Relaxed structures from a DFT study of the Ca adatom on Si-terminated R-3m CaSi2(0001)

They can include metastable forms and reference structures, such as a clean host or a free molecule. Learned potentials proposed many of the starting structures, and made any amorphous part.

The clean face (2 Ca and 6 Si atoms), relaxed in r2SCAN with the first 3 atoms held:
8
Lattice="3.8691 0 0 1.9345 3.3507 0 0 0 26" pbc="T T F"
Si 0 0 6.5
Si 3.869 2.234 7.312
Ca 1.935 1.117 9.334
Si 0 0 11.495
Si 1.935 1.117 12.455
Ca 0 0 14.6
Si 3.869 2.234 16.734
Si 1.935 1.117 17.372

A slab (18 Ca and 54 Si atoms), relaxed in r2SCAN with the first 27 atoms held:
72
Lattice="11.6073 0 0 5.8036 10.0522 0 0 0 26" pbc="T T F"
Si 0 0 6.5
Si 3.869 0 6.5
Si 7.738 0 6.5
Si 1.934 3.351 6.5
Si 5.804 3.351 6.5
Si 9.673 3.351 6.5
Si 3.869 6.702 6.5
Si 7.738 6.702 6.5
Si 11.607 6.702 6.5
Si 3.869 2.234 7.312
Si 7.738 2.234 7.312
Si 11.607 2.234 7.312
Si 5.804 5.585 7.312
Si 9.673 5.585 7.312
Si 13.542 5.585 7.312
Si 7.738 8.935 7.312
Si 11.607 8.935 7.312
Si 15.476 8.935 7.312
Ca 1.934 1.117 9.334
Ca 5.804 1.117 9.334
Ca 9.673 1.117 9.334
Ca 3.869 4.468 9.334
Ca 7.738 4.468 9.334
Ca 11.607 4.468 9.334
Ca 5.804 7.818 9.334
Ca 9.673 7.818 9.334
Ca 13.542 7.818 9.334
Si 0 0 11.495
Si 3.869 0 11.495
Si 7.738 0 11.495
Si 1.934 3.351 11.495
Si 5.804 3.351 11.495
Si 9.673 3.351 11.495
Si 3.869 6.702 11.495
Si 7.738 6.702 11.495
Si 11.607 6.702 11.495
Si 1.934 1.117 12.455
Si 5.804 1.117 12.455
Si 9.673 1.117 12.455
Si 3.869 4.468 12.455
Si 7.738 4.468 12.455
Si 11.607 4.468 12.455
Si 5.804 7.818 12.455
Si 9.673 7.818 12.455
Si 13.542 7.818 12.455
Ca 0 0 14.598
Ca 3.869 0 14.598
Ca 7.738 0 14.598
Ca 1.934 3.351 14.598
Ca 5.804 3.351 14.598
Ca 9.673 3.351 14.598
Ca 3.869 6.702 14.598
Ca 7.738 6.702 14.598
Ca 11.607 6.702 14.598
Si 3.869 2.234 16.734
Si 7.738 2.234 16.734
Si 11.607 2.234 16.734
Si 5.804 5.585 16.734
Si 9.673 5.585 16.734
Si 13.542 5.585 16.734
Si 7.738 8.935 16.734
Si 11.607 8.935 16.734
Si 15.476 8.935 16.734
Si 1.934 1.117 17.374
Si 5.804 1.117 17.374
Si 9.673 1.117 17.374
Si 3.869 4.468 17.374
Si 7.738 4.468 17.374
Si 11.607 4.468 17.374
Si 5.804 7.818 17.374
Si 9.673 7.818 17.374
Si 13.542 7.818 17.374

A slab (19 Ca and 54 Si atoms), relaxed in r2SCAN with the first 27 atoms held:
73
Lattice="11.6073 0 0 5.8036 10.0522 0 0 0 26" pbc="T T F"
Si 0 0 6.5
Si 3.869 0 6.5
Si 7.738 0 6.5
Si 1.934 3.351 6.5
Si 5.804 3.351 6.5
Si 9.673 3.351 6.5
Si 3.869 6.702 6.5
Si 7.738 6.702 6.5
Si 11.607 6.702 6.5
Si 3.869 2.234 7.312
Si 7.738 2.234 7.312
Si 11.607 2.234 7.312
Si 5.804 5.585 7.312
Si 9.673 5.585 7.312
Si 13.542 5.585 7.312
Si 7.738 8.935 7.312
Si 11.607 8.935 7.312
Si 15.476 8.935 7.312
Ca 1.934 1.117 9.334
Ca 5.804 1.117 9.334
Ca 9.673 1.117 9.334
Ca 3.869 4.468 9.334
Ca 7.738 4.468 9.334
Ca 11.607 4.468 9.334
Ca 5.804 7.818 9.334
Ca 9.673 7.818 9.334
Ca 13.542 7.818 9.334
Si 0 0 11.49
Si 3.867 0 11.498
Si 7.74 0.001 11.498
Si 1.934 3.349 11.498
Si 9.674 3.349 11.498
Si 5.804 3.35 11.51
Si 3.87 6.703 11.498
Si 7.736 6.703 11.498
Si 11.607 6.702 11.498
Si 1.929 1.113 12.454
Si 5.803 1.111 12.456
Si 9.678 1.113 12.455
Si 3.865 4.47 12.456
Si 7.743 4.47 12.456
Si 11.607 4.465 12.453
Si 5.803 7.825 12.454
Si 9.67 7.82 12.453
Si 13.544 7.82 12.453
Ca 0 0 14.616
Ca 3.87 -0.001 14.606
Ca 7.737 -0.001 14.606
Ca 5.803 3.35 14.6
Ca 1.934 3.351 14.606
Ca 9.673 3.351 14.606
Ca 7.739 6.702 14.606
Ca 11.607 6.701 14.593
Ca 15.475 6.702 14.606
Si 3.886 2.244 16.613
Si 7.72 2.243 16.612
Si 5.803 5.564 16.611
Si 9.686 5.592 16.693
Si 13.528 5.592 16.694
Si 11.607 8.918 16.693
Si 11.607 2.236 16.796
Si 7.741 8.934 16.796
Si 15.473 8.934 16.796
Si 1.963 1.133 17.348
Si 5.803 7.784 17.348
Si 9.643 1.134 17.353
Si 11.607 4.475 17.389
Si 9.679 7.814 17.389
Si 13.535 7.814 17.389
Si 5.803 1.082 17.465
Si 3.84 4.484 17.466
Si 7.766 4.484 17.463
Ca 5.804 3.349 19.146

A slab (19 Ca and 54 Si atoms), relaxed in r2SCAN with the first 27 atoms held:
73
Lattice="11.6073 0 0 5.8036 10.0522 0 0 0 26" pbc="T T F"
Si 0 0 6.5
Si 3.869 0 6.5
Si 7.738 0 6.5
Si 1.934 3.351 6.5
Si 5.804 3.351 6.5
Si 9.673 3.351 6.5
Si 3.869 6.702 6.5
Si 7.738 6.702 6.5
Si 11.607 6.702 6.5
Si 3.869 2.234 7.312
Si 7.738 2.234 7.312
Si 11.607 2.234 7.312
Si 5.804 5.585 7.312
Si 9.673 5.585 7.312
Si 13.542 5.585 7.312
Si 7.738 8.935 7.312
Si 11.607 8.935 7.312
Si 15.476 8.935 7.312
Ca 1.934 1.117 9.334
Ca 5.804 1.117 9.334
Ca 9.673 1.117 9.334
Ca 3.869 4.468 9.334
Ca 7.738 4.468 9.334
Ca 11.607 4.468 9.334
Ca 5.804 7.818 9.334
Ca 9.673 7.818 9.334
Ca 13.542 7.818 9.334
Si 9.673 3.349 11.497
Si 1.934 3.351 11.504
Si 5.805 3.351 11.504
Si 7.736 6.702 11.497
Si 11.609 6.702 11.497
Si 15.476 6.706 11.492
Si 13.546 10.05 11.492
Si 17.407 10.05 11.492
Si 9.673 10.051 11.505
Si 1.925 1.111 12.454
Si 5.813 1.111 12.454
Si 9.673 1.114 12.455
Si 3.869 4.479 12.454
Si 7.745 4.471 12.454
Si 11.601 4.471 12.454
Si 5.801 7.82 12.455
Si 9.673 7.811 12.454
Si 13.544 7.82 12.455
Ca -0.001 -0.001 14.611
Ca 9.673 3.341 14.615
Ca 5.823 3.362 14.589
Ca 13.522 3.362 14.589
Ca 3.869 6.703 14.611
Ca 7.731 6.706 14.615
Ca 11.615 6.706 14.615
Ca 9.673 10.029 14.589
Ca 13.543 10.051 14.611
Si 3.869 2.233 16.434
Si 7.722 2.227 16.731
Si 11.623 2.227 16.73
Si 5.79 5.573 16.731
Si 9.673 5.584 16.74
Si 13.556 5.573 16.73
Si 7.741 8.952 16.731
Si 11.605 8.952 16.731
Si 15.476 8.935 16.797
Si 9.673 1.129 17.366
Si 7.732 4.464 17.353
Si 11.613 4.464 17.355
Si 5.814 7.812 17.366
Si 9.673 7.825 17.354
Si 13.531 7.811 17.367
Si 1.984 1.145 17.501
Si 5.754 1.145 17.5
Si 3.869 4.41 17.502
Ca 3.869 2.232 19.411
